Relaxed structures from a DFT study of the aqueous oxidation of the Si-H bond of Si(OH)F2-H by H2O2; 3 further explicit waters, multistep oxidation

They can include metastable forms and fragments. Learned potentials proposed many of the starting structures.

The reactants' complex (2 F, 10 H, 6 O and 1 Si atoms, singlet), relaxed in B3LYP-D4 in a continuum of water:
19
pbc="F F F"
O 2.25 0.671 -0.578
Si 1.343 1.708 -1.401
F 0.133 2.318 -0.532
F 2.31 2.992 -1.59
H 0.907 1.367 -2.749
O 0.781 -2.404 -0.171
O 1.529 -1.534 0.702
O -0.513 -0.369 -1.293
O -2.199 0.332 0.769
O -0.275 -0.74 2.46
H 1.919 -0.161 -0.135
H 0.251 -1.746 -0.704
H -1.008 -0.362 1.919
H -1.196 -0.103 -0.633
H -0.977 -0.438 -2.141
H -3.077 -0.079 0.817
H -2.358 1.284 0.878
H 0.858 -1.278 1.408
H -0.68 -1.457 2.972

The products' complex (2 F, 10 H, 6 O and 1 Si atoms, singlet), relaxed in B3LYP-D4 in a continuum of water:
19
pbc="F F F"
O 1.456 0.955 1.581
Si 2.066 -0.378 0.942
F 1.871 -1.649 1.901
F 3.656 -0.179 0.903
H 1.163 -0.11 -1.142
O 1.502 -0.818 -0.498
O -1.923 0.382 -0.858
O 0.451 0.936 -2.102
O -1.004 -2.17 -0.623
O -1.085 1.514 1.474
H 0.464 1.155 1.546
H -0.075 -1.869 -0.536
H -2.82 0.467 -1.215
H -0.472 0.887 -1.75
H 0.746 1.844 -1.933
H -1.205 -2.608 0.218
H -1.742 -0.59 -0.775
H -1.475 1.114 0.656
H -1.573 1.117 2.212

An intermediate (2 F, 10 H, 6 O and 1 Si atoms, singlet), relaxed in B3LYP-D4 in a continuum of water:
19
pbc="F F F"
O -0.179 1.794 0.721
Si -0.626 1.97 -0.884
F 0.455 2.807 -1.792
F -1.527 3.382 -0.583
H -1.797 1.307 -1.497
O 1.612 0.257 -1.086
O 0.192 0.401 -1.326
O 1.206 -0.341 1.586
O -0.806 -1.855 -1.168
O -0.207 -2.578 1.164
H -0.466 2.51 1.307
H 1.643 -0.042 -0.144
H -0.382 -0.874 -1.258
H 1.851 -0.156 2.286
H 0.66 0.478 1.481
H -0.371 -2.44 -1.813
H -0.584 -2.207 -0.204
H -0.984 -2.631 1.743
H 0.308 -1.784 1.467
